Relaxed structures from a DFT study of CH3CH(CH)CH3 adsorbed on Al/Co-terminated CoAl(110)

They can include metastable forms and reference structures, such as a clean host or a free molecule. Learned potentials proposed many of the starting structures, and made any amorphous part.

A slab (Al32C4Co32H8), relaxed in rev-vdW-DF2 with the first 32 atoms held:
76
Lattice="9.8332 0 0 -3.2777 9.2708 0 0 0 25" pbc="T T F"
Al 0 0 6
Co 2.458 0 6
Al 4.917 0 6
Co 7.375 0 6
Co -0.819 2.318 6
Al 1.639 2.318 6
Co 4.097 2.318 6
Al 6.555 2.318 6
Al -1.639 4.635 6
Co 0.819 4.635 6
Al 3.278 4.635 6
Co 5.736 4.635 6
Co -2.458 6.953 6
Al 0 6.953 6
Co 2.458 6.953 6
Al 4.917 6.953 6
Co 0.819 1.159 8.007
Al 3.278 1.159 8.007
Co 5.736 1.159 8.007
Al 8.194 1.159 8.007
Al 0 3.477 8.007
Co 2.458 3.477 8.007
Al 4.917 3.477 8.007
Co 7.375 3.477 8.007
Co -0.819 5.794 8.007
Al 1.639 5.794 8.007
Co 4.097 5.794 8.007
Al 6.555 5.794 8.007
Al -1.639 8.112 8.007
Co 0.819 8.112 8.007
Al 3.278 8.112 8.007
Co 5.736 8.112 8.007
Co 2.443 0.017 10.021
Co -0.798 2.309 10.021
Al 1.641 2.321 9.988
Co 4.088 2.325 10.004
Al 6.556 2.317 10.002
Co 0.829 4.63 10.003
Al 3.279 4.637 10.034
Co 5.728 4.634 10
Al 8.185 4.642 10.021
Co 2.46 6.945 10
Al 4.913 6.948 10.016
Al -0.001 6.954 10.002
Co 7.368 6.96 9.996
Al 1.649 9.264 10.021
Co 4.106 9.267 9.996
Al 6.552 9.266 10.035
Co 5.771 1.181 11.934
Co 7.347 3.449 11.933
Co -0.809 5.834 11.934
Co 0.804 8.075 11.933
Co 5.72 8.088 11.948
Co 2.369 3.348 12.027
Co 4.101 5.799 11.959
Al 3.386 1.102 12.107
Co 0.872 1.232 12.051
Al 8.202 1.155 12.119
Al 4.892 3.474 12.141
Al -0.088 3.559 12.107
Al 1.645 5.769 12.141
Al 6.57 5.774 12.137
Al -1.644 8.117 12.119
Al 3.255 8.118 12.136
C 1.668 2.343 13.405
H 0.917 1.305 13.603
C 1.879 2.626 14.888
H 2.526 3.516 14.962
H 3.562 1.232 15.097
H 0.034 3.795 15.106
H 1.974 0.532 15.51
H -0.14 2.068 15.517
C 2.588 1.445 15.567
C 0.54 2.934 15.573
H 2.765 1.675 16.628
H 0.708 3.171 16.634

A slab (Al32C4Co32H8), relaxed in rev-vdW-DF2 with the first 32 atoms held:
76
Lattice="9.8332 0 0 -3.2777 9.2708 0 0 0 25" pbc="T T F"
Al 0 0 6
Co 2.458 0 6
Al 4.917 0 6
Co 7.375 0 6
Co -0.819 2.318 6
Al 1.639 2.318 6
Co 4.097 2.318 6
Al 6.555 2.318 6
Al -1.639 4.635 6
Co 0.819 4.635 6
Al 3.278 4.635 6
Co 5.736 4.635 6
Co -2.458 6.953 6
Al 0 6.953 6
Co 2.458 6.953 6
Al 4.917 6.953 6
Co 0.819 1.159 8.007
Al 3.278 1.159 8.007
Co 5.736 1.159 8.007
Al 8.194 1.159 8.007
Al 0 3.477 8.007
Co 2.458 3.477 8.007
Al 4.917 3.477 8.007
Co 7.375 3.477 8.007
Co -0.819 5.794 8.007
Al 1.639 5.794 8.007
Co 4.097 5.794 8.007
Al 6.555 5.794 8.007
Al -1.639 8.112 8.007
Co 0.819 8.112 8.007
Al 3.278 8.112 8.007
Co 5.736 8.112 8.007
Al 0.001 -0.001 10.002
Al 4.92 0.005 10.016
Co 7.373 0.008 10
Al 1.649 2.311 10.021
Co 4.105 2.319 10
Al 6.554 2.316 10.034
Co 9.004 2.324 10.003
Co 0.798 4.644 10.021
Al 3.277 4.636 10.002
Co 5.745 4.628 10.004
Al 8.192 4.632 9.988
Co -2.443 6.936 10.021
Al 0.003 6.958 10.035
Co 2.45 6.957 9.996
Al 4.907 6.96 10.021
Co -0.813 9.264 9.996
Co 0.81 1.119 11.934
Co 2.487 3.503 11.933
Co 4.063 5.772 11.934
Co 0.836 8.135 11.948
Co 5.752 8.148 11.933
Co 5.732 1.154 11.958
Co 7.466 3.605 12.026
Al 3.264 1.178 12.137
Al 8.188 1.184 12.141
Al 0.088 3.394 12.107
Al 4.942 3.479 12.141
Co -0.871 5.721 12.052
Al 1.632 5.797 12.119
Al 6.448 5.85 12.107
Al -1.633 8.107 12.119
Al 3.301 8.105 12.137
C 8.172 4.604 13.406
H -0.92 5.649 13.604
C 7.966 4.314 14.888
H 7.33 3.417 14.96
H -0.011 3.162 15.104
H 6.266 5.685 15.106
H 0.148 4.891 15.515
H -1.987 6.406 15.515
C -0.523 4.018 15.571
C 7.244 5.484 15.572
H -0.688 3.779 16.633
H 7.075 5.25 16.634

A slab (Al32C4Co32H8), relaxed in rev-vdW-DF2 with the first 32 atoms held:
76
Lattice="9.8332 0 0 -3.2777 9.2708 0 0 0 25" pbc="T T F"
Al 0 0 6
Co 2.458 0 6
Al 4.917 0 6
Co 7.375 0 6
Co -0.819 2.318 6
Al 1.639 2.318 6
Co 4.097 2.318 6
Al 6.555 2.318 6
Al -1.639 4.635 6
Co 0.819 4.635 6
Al 3.278 4.635 6
Co 5.736 4.635 6
Co -2.458 6.953 6
Al 0 6.953 6
Co 2.458 6.953 6
Al 4.917 6.953 6
Co 0.819 1.159 8.007
Al 3.278 1.159 8.007
Co 5.736 1.159 8.007
Al 8.194 1.159 8.007
Al 0 3.477 8.007
Co 2.458 3.477 8.007
Al 4.917 3.477 8.007
Co 7.375 3.477 8.007
Co -0.819 5.794 8.007
Al 1.639 5.794 8.007
Co 4.097 5.794 8.007
Al 6.555 5.794 8.007
Al -1.639 8.112 8.007
Co 0.819 8.112 8.007
Al 3.278 8.112 8.007
Co 5.736 8.112 8.007
Co 7.363 0.018 10.01
Al 1.648 2.312 10.008
Co 4.115 2.312 10.008
Al 6.561 2.328 9.991
Co 9.003 2.326 10.017
Al -1.637 4.637 9.995
Co 0.807 4.634 10.003
Al 3.268 4.641 10.015
Co 5.747 4.631 10.014
Al -0.005 6.947 10.033
Co 7.376 6.94 10.003
Co 2.449 6.96 10.005
Al 4.907 6.961 10.008
Al -3.269 9.264 10.016
Co -0.809 9.265 10.005
Al 1.634 9.265 10.023
Co 0.853 1.15 11.937
Co 2.449 3.469 11.932
Co 4.08 5.821 11.935
Co 5.733 8.1 11.933
Co 5.823 1.281 12.012
Co -0.87 5.717 11.972
Co 0.821 8.114 11.961
Al 8.28 1.107 12.143
Al 3.307 1.173 12.145
Al 0.036 3.431 12.114
Co 7.331 3.415 12.067
Al 4.84 3.539 12.131
Al 1.626 5.784 12.14
Al 6.5 5.812 12.117
Al -1.643 8.095 12.138
Al 3.282 8.139 12.138
H 8.07 4.663 12.953
C 6.551 2.301 13.326
C 6.492 2.326 14.826
H 5.287 0.506 14.998
H 5.625 2.983 15.06
H 7.906 3.975 15.129
H 7.034 0.251 15.224
H 8.633 2.354 15.245
C 6.199 0.941 15.429
C 7.736 2.949 15.481
H 6.08 1.02 16.52
H 7.617 2.967 16.574

A slab (Al32C4Co32H8), relaxed in rev-vdW-DF2 with the first 32 atoms held:
76
Lattice="9.8332 0 0 -3.2777 9.2708 0 0 0 25" pbc="T T F"
Al 0 0 6
Co 2.458 0 6
Al 4.917 0 6
Co 7.375 0 6
Co -0.819 2.318 6
Al 1.639 2.318 6
Co 4.097 2.318 6
Al 6.555 2.318 6
Al -1.639 4.635 6
Co 0.819 4.635 6
Al 3.278 4.635 6
Co 5.736 4.635 6
Co -2.458 6.953 6
Al 0 6.953 6
Co 2.458 6.953 6
Al 4.917 6.953 6
Co 0.819 1.159 8.007
Al 3.278 1.159 8.007
Co 5.736 1.159 8.007
Al 8.194 1.159 8.007
Al 0 3.477 8.007
Co 2.458 3.477 8.007
Al 4.917 3.477 8.007
Co 7.375 3.477 8.007
Co -0.819 5.794 8.007
Al 1.639 5.794 8.007
Co 4.097 5.794 8.007
Al 6.555 5.794 8.007
Al -1.639 8.112 8.007
Co 0.819 8.112 8.007
Al 3.278 8.112 8.007
Co 5.736 8.112 8.007
Al 0.001 0 10.035
Co 2.449 -0.001 10.001
Al 4.906 0.006 10.023
Co -0.817 2.311 9.998
Al 1.636 2.314 10.016
Co 4.09 2.325 9.997
Al 6.554 2.318 10.002
Al -1.629 4.629 10.019
Co 0.828 4.632 9.997
Al 3.274 4.631 10.034
Co 5.721 4.652 10.017
Co 2.481 6.945 10.021
Al 0.002 6.953 10.002
Al 4.921 6.956 9.989
Co 7.368 6.961 10.001
Co 4.106 9.261 10.007
Co 5.742 1.201 11.935
Co 7.358 3.444 11.932
Co 2.44 3.457 11.949
Co -0.786 5.818 11.932
Co 0.783 8.087 11.936
Co 0.821 1.167 11.958
Co 4.144 5.873 12.047
Co 5.641 7.982 12.033
Al 3.289 1.142 12.137
Al 8.197 1.138 12.124
Al -0.025 3.486 12.137
Al 4.91 3.489 12.118
Al 6.661 5.742 12.101
Al 1.645 5.794 12.124
Al -1.673 8.109 12.14
Al 3.179 8.194 12.121
C 4.86 7.038 13.411
H 4.246 5.868 13.576
H 8 0.168 14.93
C 4.946 7.266 14.918
H 6.41 8.879 14.945
H 6.891 6.306 15.176
H 5.519 5.173 15.311
H 3.923 7.106 15.32
C 5.4 8.667 15.326
C 5.858 6.194 15.545
H 5.41 8.748 16.423
H 5.872 6.31 16.639

A slab (Al32C4Co32H8), relaxed in rev-vdW-DF2 with the first 32 atoms held:
76
Lattice="9.8332 0 0 -3.2777 9.2708 0 0 0 25" pbc="T T F"
Al 0 0 6
Co 2.458 0 6
Al 4.917 0 6
Co 7.375 0 6
Co -0.819 2.318 6
Al 1.639 2.318 6
Co 4.097 2.318 6
Al 6.555 2.318 6
Al -1.639 4.635 6
Co 0.819 4.635 6
Al 3.278 4.635 6
Co 5.736 4.635 6
Co -2.458 6.953 6
Al 0 6.953 6
Co 2.458 6.953 6
Al 4.917 6.953 6
Co 0.819 1.159 8.007
Al 3.278 1.159 8.007
Co 5.736 1.159 8.007
Al 8.194 1.159 8.007
Al 0 3.477 8.007
Co 2.458 3.477 8.007
Al 4.917 3.477 8.007
Co 7.375 3.477 8.007
Co -0.819 5.794 8.007
Al 1.639 5.794 8.007
Co 4.097 5.794 8.007
Al 6.555 5.794 8.007
Al -1.639 8.112 8.007
Co 0.819 8.112 8.007
Al 3.278 8.112 8.007
Co 5.736 8.112 8.007
Al 4.918 0.001 10.035
Co 7.366 -0.001 10.001
Al 9.823 0.007 10.023
Al 1.637 2.318 10.002
Co 4.099 2.311 9.998
Al 6.552 2.314 10.016
Co 9.007 2.325 9.997
Al 3.288 4.629 10.019
Co 5.745 4.632 9.997
Al 8.191 4.631 10.035
Co 0.805 4.652 10.017
Co -2.435 6.945 10.021
Al 0.005 6.956 9.989
Co 2.452 6.961 10.001
Al 4.919 6.953 10.002
Co -0.81 9.261 10.007
Co 0.826 1.202 11.935
Co 2.441 3.445 11.932
Co 7.357 3.457 11.949
Co 4.13 5.819 11.932
Co 5.699 8.087 11.936
Co 5.737 1.168 11.958
Co -0.773 5.875 12.048
Co 0.725 7.983 12.033
Al 3.28 1.139 12.123
Al 8.206 1.142 12.137
Al -0.006 3.489 12.118
Al 4.892 3.486 12.137
Al 1.744 5.743 12.1
Al 6.562 5.794 12.124
Al 3.243 8.109 12.141
Al -1.738 8.194 12.121
C -0.062 7.045 13.412
H -0.658 5.87 13.577
H 3.009 0.172 14.929
C 0.021 7.278 14.918
H 1.437 8.935 14.938
H 1.996 6.383 15.171
H 0.663 5.205 15.306
H -0.994 7.089 15.325
C 0.434 8.693 15.322
C 0.969 6.236 15.542
H 0.444 8.778 16.419
H 0.98 6.349 16.636
